Relaxed structures: P-4m2 AlGaAs2(100) [zincblende (110)] on Fd-3m Si(110)

1 cell of AlGaAs2(100) on 1 of Si(110), with [010] along [1-10]; the film is strained by −3.9% and −4.2% in the plane and +2.8% along its normal. The learned potential PET-MAD placed the film on the substrate, for up to three pairs of terminations. DFT then relaxed up to 6 Å on each side of the interface, with the rest of the substrate held and the rest of the film rigid, and the same atoms of each slab alone.

The interface (6 Al, 12 As, 6 Ga, 2 H and 24 Si atoms), relaxed in r2SCAN+rVV10:
50
Lattice="3.8403 0 0 0 5.431 0 0 0 60.48" pbc="T T F"
H 0.008 2.223 6.672
H 1.932 4.58 6.672
Si 1.927 0.02 7.888
Si 0.008 1.355 7.889
Si 0.006 2.723 9.788
Si 1.927 4.077 9.787
Si 1.922 0.004 11.702
Si 0.004 1.359 11.701
Si 0 2.716 13.616
Si 1.92 4.073 13.616
Si 1.92 0 15.536
Si 0 1.358 15.536
Si 0 2.716 17.456
Si 1.92 4.073 17.456
Si 1.92 0 19.376
Si 0 1.358 19.376
Si 0 2.716 21.296
Si 1.92 4.073 21.296
Si 1.92 0 23.216
Si 0 1.358 23.216
Si 3.838 2.713 25.145
Si 1.918 4.071 25.128
Si 1.917 5.426 27.041
Si 3.837 1.344 27.066
Si 3.836 2.767 28.941
Si 1.916 4.099 28.968
Al 1.914 0.088 30.937
As 3.834 1.546 30.981
Ga 3.833 2.888 33.028
As 1.913 4.312 33.044
Al 1.912 0.166 35.095
As 3.832 1.584 35.084
Ga 3.831 2.881 37.146
As 1.912 4.305 37.146
Al 1.913 0.16 39.199
As 3.833 1.568 39.199
Ga 3.831 2.881 41.252
As 1.912 4.305 41.252
Al 1.913 0.16 43.305
As 3.833 1.568 43.305
Ga 3.831 2.881 45.357
As 1.912 4.305 45.358
Al 1.913 0.16 47.411
As 3.833 1.568 47.411
Ga 3.836 2.904 49.426
As 1.915 4.338 49.494
As 3.837 1.572 51.461
Al 1.917 0.148 51.633
Ga 3.83 3.317 53.1
As 1.911 4.496 53.844

The strained slab of P-4m2 AlGaAs2(100) [zincblende (110)] alone (6 Al, 12 As and 6 Ga atoms), relaxed in r2SCAN+rVV10:
24
Lattice="3.8403 0 0 0 5.431 0 0 0 38.4" pbc="T T F"
As 3.829 1.809 7.614
Al 1.909 0.597 8.317
Ga 3.831 2.856 9.853
As 1.911 4.301 9.985
Al 1.911 0.177 12.038
As 3.831 1.607 11.983
Ga 3.83 2.88 14.071
As 1.91 4.303 14.071
Al 1.911 0.158 16.124
As 3.832 1.567 16.124
Ga 3.83 2.88 18.176
As 1.91 4.303 18.177
Al 1.911 0.158 20.23
As 3.832 1.567 20.23
Ga 3.83 2.88 22.282
As 1.91 4.303 22.282
Al 1.911 0.158 24.335
As 3.832 1.567 24.335
Ga 3.834 2.903 26.35
As 1.914 4.336 26.419
As 3.835 1.571 28.385
Al 1.916 0.146 28.557
Ga 3.829 3.315 30.024
As 1.91 4.494 30.769

The interface (6 Al, 12 As, 6 Ga, 2 H and 24 Si atoms), relaxed in r2SCAN+rVV10:
50
Lattice="3.8403 0 0 0 5.431 0 0 0 60.48" pbc="T T F"
H 0.008 2.223 6.684
H 1.932 4.58 6.684
Si 1.927 0.02 7.9
Si 0.008 1.355 7.901
Si 0.006 2.723 9.8
Si 1.927 4.077 9.799
Si 1.922 0.004 11.714
Si 0.004 1.359 11.713
Si 0 2.716 13.628
Si 1.92 4.073 13.628
Si 1.92 0 15.548
Si 0 1.358 15.548
Si 0 2.716 17.468
Si 1.92 4.073 17.468
Si 1.92 0 19.388
Si 0 1.358 19.388
Si 0 2.716 21.308
Si 1.92 4.073 21.308
Si 1.92 0 23.228
Si 0 1.358 23.228
Si 1.917 4.071 25.142
Si 3.837 2.714 25.154
Si 3.834 1.348 27.075
Si 1.914 5.428 27.057
Si 3.833 2.759 28.954
Si 1.913 4.092 28.981
Ga 1.912 0.059 30.909
As 3.832 1.521 30.971
Al 3.831 2.874 33.012
As 1.911 4.293 33.027
Ga 1.91 0.154 35.08
As 3.83 1.578 35.068
Al 3.83 2.871 37.127
As 1.91 4.28 37.127
Ga 1.908 0.162 39.18
As 3.829 1.585 39.18
Al 3.83 2.871 41.233
As 1.91 4.28 41.233
Ga 1.908 0.162 43.286
As 3.829 1.585 43.286
Al 3.83 2.871 45.339
As 1.91 4.28 45.339
Ga 1.908 0.162 47.391
As 3.829 1.585 47.392
Al 3.829 2.891 49.42
As 1.909 4.311 49.466
As 3.832 1.587 51.462
Ga 1.913 0.145 51.597
Al 3.823 3.318 53.127
As 1.904 4.524 53.832

The strained slab of P-4m2 AlGaAs2(100) [zincblende (110)] alone (6 Al, 12 As and 6 Ga atoms), relaxed in r2SCAN+rVV10:
24
Lattice="3.8403 0 0 0 5.431 0 0 0 38.4" pbc="T T F"
As 3.826 1.77 7.618
Ga 1.905 0.577 8.355
Al 3.826 2.846 9.837
As 1.906 4.279 10.005
Ga 1.906 0.177 12.046
As 3.827 1.611 11.973
Al 3.826 2.87 14.064
As 1.907 4.279 14.064
Ga 1.905 0.161 16.116
As 3.825 1.585 16.117
Al 3.826 2.87 18.17
As 1.907 4.279 18.17
Ga 1.905 0.161 20.222
As 3.825 1.585 20.223
Al 3.826 2.87 22.275
As 1.907 4.279 22.275
Ga 1.905 0.161 24.328
As 3.825 1.585 24.328
Al 3.825 2.89 26.356
As 1.905 4.31 26.403
As 3.829 1.586 28.399
Ga 1.909 0.144 28.533
Al 3.82 3.317 30.064
As 1.901 4.523 30.768
